Relaxed structures: I41/amd ScVO4(100) on R-3m RbErO2(0001)

1 cell of ScVO4(100) on 4 of RbErO2(0001), with [001] along [1-100]; the film is strained by +1.1% and −3.0% in the plane and +1.0% along its normal. The learned potential PET-MAD placed the film on the substrate, for up to three pairs of terminations. DFT then relaxed up to 6 Å on each side of the interface, with the rest of the substrate held and the rest of the film rigid, and the same atoms of each slab alone.

The interface (12 Er, 72 O, 12 Rb, 12 Sc and 12 V atoms), relaxed in r2SCAN+rVV10:
120
Lattice="-5.1371 -2.9659 0 3.4247 -5.9318 0 0 0 56" pbc="T T F"
Rb -0.128 -6.007 7.446
Rb -1.84 -3.041 7.446
O 1.646 -6.956 9.29
O -0.066 -3.99 9.29
O -1.671 -6.893 9.397
O -3.384 -3.927 9.397
Er 1.718 -4.937 10.395
Er 0.005 -1.971 10.395
Er -0.014 -7.915 10.543
Er -1.727 -4.949 10.543
O 3.386 -5.951 11.626
O 1.674 -2.985 11.626
O 0.021 -5.915 11.678
O -1.691 -2.95 11.678
Rb -1.712 -6.92 13.729
Rb -3.425 -3.955 13.729
Rb 0 -3.955 13.729
Rb -1.712 -0.989 13.729
O -1.712 -4.943 15.832
O 1.712 -4.943 15.832
O -3.425 -1.977 15.832
O 0 -1.977 15.832
Er 0 -5.932 16.962
Er -1.712 -2.966 16.962
Er 1.712 -2.966 16.962
Er 0 0 16.962
O -1.712 -6.92 18.092
O -3.425 -3.955 18.092
O 0 -3.955 18.092
O -1.712 -0.989 18.092
Rb -1.712 -4.943 20.195
Rb 1.712 -4.943 20.195
Rb -3.425 -1.977 20.195
Rb 0 -1.977 20.195
O -0.035 -5.953 22.259
O -3.411 -5.927 22.305
O -5.123 -2.96 22.303
O -1.746 -2.99 22.259
Er -0.007 -3.961 23.384
Er -1.719 -0.995 23.38
Er -1.738 -6.938 23.501
Er -3.45 -3.972 23.501
O 1.655 -4.981 24.471
O -3.387 -1.959 24.547
O -0.059 -2.012 24.47
O -1.675 -4.925 24.557
Rb 0.057 -5.913 26.492
Rb -1.653 -2.931 26.492
O -0.638 -4.339 28.919
O -3.231 -1.881 28.912
O -2.024 -6.635 30.063
O 1.564 -5.526 30.053
V -1.69 -4.946 30.098
O -3.319 -4.392 30.061
O -0.564 -1.837 30.05
V -2.196 -1.284 30.102
Sc 0.835 -3.488 30.314
Sc -4.719 -2.741 30.308
O -0.844 -4.456 31.491
O -3.05 -1.781 31.49
O 1.163 -3.3 32.31
O -5.061 -2.94 32.306
O -1.432 -6.32 33.603
O 0.958 -5.854 33.602
V -3.013 -5.713 33.621
Sc -0.46 -4.239 33.622
O -2.754 -4.039 33.61
O -1.144 -2.201 33.609
Sc -3.437 -2.001 33.621
V -0.884 -0.527 33.618
O 1.212 -3.287 34.935
O -5.113 -2.955 34.936
O -0.823 -4.442 35.7
O -3.077 -1.802 35.701
O -1.983 -6.657 37.034
O 1.51 -5.516 37.033
V -1.734 -4.978 37.027
O -3.309 -4.356 37.022
Sc 0.832 -3.49 37.03
Sc -4.733 -2.752 37.027
O -0.594 -1.891 37.023
V -2.167 -1.264 37.028
O -0.832 -4.438 38.358
O -3.069 -1.804 38.357
O 1.204 -3.285 39.123
O -5.104 -2.959 39.122
O -1.451 -6.34 40.445
O 0.972 -5.839 40.444
Sc -0.452 -4.234 40.449
V -0.878 -0.529 40.449
V -3.023 -5.712 40.45
O -2.771 -4.033 40.455
O -1.126 -2.208 40.456
Sc -3.449 -2.007 40.452
O 1.212 -3.287 41.779
O -5.113 -2.955 41.78
O -0.823 -4.442 42.544
O -3.077 -1.802 42.545
O -1.996 -6.648 43.864
O 1.521 -5.526 43.864
V -1.74 -4.977 43.857
O -3.319 -4.37 43.859
Sc 0.842 -3.483 43.884
Sc -4.74 -2.755 43.882
O -0.582 -1.875 43.859
V -2.159 -1.266 43.858
O -0.796 -4.426 45.163
O -3.103 -1.815 45.164
O 1.217 -3.271 45.971
O -5.111 -2.978 45.968
Sc -0.434 -4.224 47.189
Sc -3.465 -2.022 47.193
O -1.429 -6.297 47.407
O 0.957 -5.882 47.401
V -3.056 -5.741 47.373
O -2.722 -4.054 47.411
O -1.174 -2.193 47.411
V -0.841 -0.506 47.368
O 1.034 -3.382 48.519
O -4.933 -2.865 48.516

The strained slab of I41/amd ScVO4(100) alone (48 O, 12 Sc and 12 V atoms), relaxed in r2SCAN+rVV10:
72
Lattice="-5.1371 -2.9659 0 3.4247 -5.9318 0 0 0 33.6" pbc="T T F"
O -0.659 -4.357 7.019
O -3.264 -1.906 7.019
O -2.045 -6.652 8.146
O 1.545 -5.544 8.147
O -3.339 -4.411 8.143
O -0.584 -1.853 8.143
V -1.707 -4.962 8.167
V -2.216 -1.302 8.168
Sc 0.811 -3.508 8.342
Sc -4.735 -2.756 8.342
O -0.858 -4.469 9.574
O -3.067 -1.796 9.574
O 1.155 -3.307 10.379
O -5.082 -2.955 10.379
O -1.45 -6.334 11.674
O 0.947 -5.861 11.673
V -3.028 -5.724 11.68
Sc -0.473 -4.248 11.654
O -2.772 -4.051 11.681
O -1.154 -2.211 11.681
Sc -3.454 -2.014 11.654
V -0.899 -0.538 11.68
O 1.198 -3.297 12.996
O -5.127 -2.965 12.997
O -0.837 -4.452 13.761
O -3.091 -1.812 13.762
O -1.996 -6.667 15.095
O 1.496 -5.527 15.094
V -1.747 -4.989 15.088
O -3.323 -4.367 15.083
Sc 0.818 -3.5 15.091
Sc -4.746 -2.762 15.088
O -0.608 -1.901 15.085
V -2.18 -1.274 15.089
O -0.846 -4.448 16.419
O -3.082 -1.814 16.418
O 1.19 -3.295 17.184
O -5.117 -2.97 17.183
O -1.464 -6.35 18.506
O 0.958 -5.85 18.505
V -3.036 -5.723 18.511
Sc -0.465 -4.245 18.511
O -2.785 -4.044 18.516
O -1.14 -2.218 18.517
Sc -3.463 -2.018 18.513
V -0.891 -0.54 18.51
O 1.198 -3.297 19.84
O -5.127 -2.965 19.841
O -0.837 -4.452 20.605
O -3.091 -1.812 20.607
O -2.01 -6.658 21.925
O 1.508 -5.536 21.925
V -1.754 -4.987 21.918
O -3.332 -4.38 21.92
Sc 0.829 -3.493 21.945
Sc -4.753 -2.765 21.943
O -0.596 -1.886 21.921
V -2.173 -1.276 21.919
O -0.81 -4.436 23.224
O -3.116 -1.826 23.225
O 1.203 -3.281 24.032
O 0.012 -0.022 24.029
Sc -0.448 -4.235 25.25
Sc -3.479 -2.032 25.254
V -3.069 -5.751 25.433
V -0.855 -0.517 25.429
O -1.442 -6.308 25.468
O 0.944 -5.892 25.462
O -2.736 -4.064 25.472
O -1.188 -2.203 25.472
O 1.02 -3.392 26.58
O -4.947 -2.875 26.578
